Relaxed crystal structures

NaMoF6 (Fm-3m), relaxed in r2SCAN:
{"group": "Fm-3m", "cell": {"a": 8.313}, "sites": [["Na", "4a", 0, 0, 0], ["Mo", "4b", 0.5, 0.5, 0.5], ["F", "24e", 0.2732, 0, 0]]}

K2NaMoF6 (Fm-3m), relaxed in r2SCAN:
{"group": "Fm-3m", "cell": {"a": 8.482}, "sites": [["K", "8c", 0.25, 0.25, 0.25], ["Na", "4a", 0, 0, 0], ["Mo", "4b", 0.5, 0.5, 0.5], ["F", "24e", 0.259, 0, 0]]}

NaTl2MoF6 (Fm-3m), relaxed in r2SCAN:
{"group": "Fm-3m", "cell": {"a": 8.601}, "sites": [["Tl", "8c", 0.25, 0.25, 0.25], ["Na", "4a", 0, 0, 0], ["Mo", "4b", 0.5, 0.5, 0.5], ["F", "24e", 0.2611, 0, 0]]}

ScMoF6 (Fm-3m), relaxed in r2SCAN:
{"group": "Fm-3m", "cell": {"a": 8.117}, "sites": [["Sc", "4a", 0, 0, 0], ["Mo", "4b", 0.5, 0.5, 0.5], ["F", "24e", 0.248, 0, 0]]}

AlMoF6 (Fm-3m), relaxed in r2SCAN:
{"group": "Fm-3m", "cell": {"a": 7.695}, "sites": [["Al", "4a", 0, 0, 0], ["Mo", "4b", 0.5, 0.5, 0.5], ["F", "24e", 0.2338, 0, 0]]}

Cs2TlMoF6 (Fm-3m), relaxed in r2SCAN:
{"group": "Fm-3m", "cell": {"a": 9.402}, "sites": [["Cs", "8c", 0.25, 0.25, 0.25], ["Tl", "4a", 0, 0, 0], ["Mo", "4b", 0.5, 0.5, 0.5], ["F", "24e", 0.2814, 0, 0]]}

BiMoF6 (Fm-3m), relaxed in r2SCAN:
{"group": "Fm-3m", "cell": {"a": 8.619}, "sites": [["Bi", "4a", 0, 0, 0], ["Mo", "4b", 0.5, 0.5, 0.5], ["F", "24e", 0.2617, 0, 0]]}

ZrMoF6 (Fm-3m), relaxed in r2SCAN:
{"group": "Fm-3m", "cell": {"a": 8.278}, "sites": [["Zr", "4a", 0, 0, 0], ["Mo", "4b", 0.5, 0.5, 0.5], ["F", "24e", 0.2487, 0, 0]]}

ZrMoF6 (I4/mmm), relaxed in r2SCAN:
{"group": "I4/mmm", "cell": {"a": 5.864, "c": 9.339}, "sites": [["Zr", "2a", 0, 0, 0], ["Mo", "2b", 0, 0, 0.5], ["F", "4e", 0, 0, 0.2108], ["F", "8h", 0.2462, 0.2462, 0]]}

K2MoF6 (I4/mmm), relaxed in r2SCAN:
{"group": "I4/mmm", "cell": {"a": 5.746, "c": 8.847}, "sites": [["K", "4d", 0, 0.5, 0.25], ["Mo", "2a", 0, 0, 0], ["F", "4e", 0, 0, 0.2267], ["F", "8h", 0.2376, 0.2376, 0]]}

K2SnF6 (Fm-3m), no spin, relaxed in r2SCAN:
{"group": "Fm-3m", "cell": {"a": 8.424}, "sites": [["K", "8c", 0.25, 0.25, 0.25], ["Sn", "4a", 0, 0, 0], ["F", "24e", 0.2336, 0, 0]]}

RhMoF6 (Fm-3m), relaxed in r2SCAN:
{"group": "Fm-3m", "cell": {"a": 8.303}, "sites": [["Rh", "4a", 0, 0, 0], ["Mo", "4b", 0.5, 0.5, 0.5], ["F", "24e", 0.2681, 0, 0]]}

K2CuMoF6 (Fm-3m), relaxed in r2SCAN:
{"group": "Fm-3m", "cell": {"a": 8.425}, "sites": [["K", "8c", 0.25, 0.25, 0.25], ["Cu", "4a", 0, 0, 0], ["Mo", "4b", 0.5, 0.5, 0.5], ["F", "24e", 0.2561, 0, 0]]}

LiMoF6 (Fm-3m), relaxed in r2SCAN:
{"group": "Fm-3m", "cell": {"a": 7.78}, "sites": [["Li", "4a", 0, 0, 0], ["Mo", "4b", 0.5, 0.5, 0.5], ["F", "24e", 0.2578, 0, 0]]}

YMoF6 (Fm-3m), relaxed in r2SCAN:
{"group": "Fm-3m", "cell": {"a": 8.44}, "sites": [["Y", "4a", 0, 0, 0], ["Mo", "4b", 0.5, 0.5, 0.5], ["F", "24e", 0.2571, 0, 0]]}
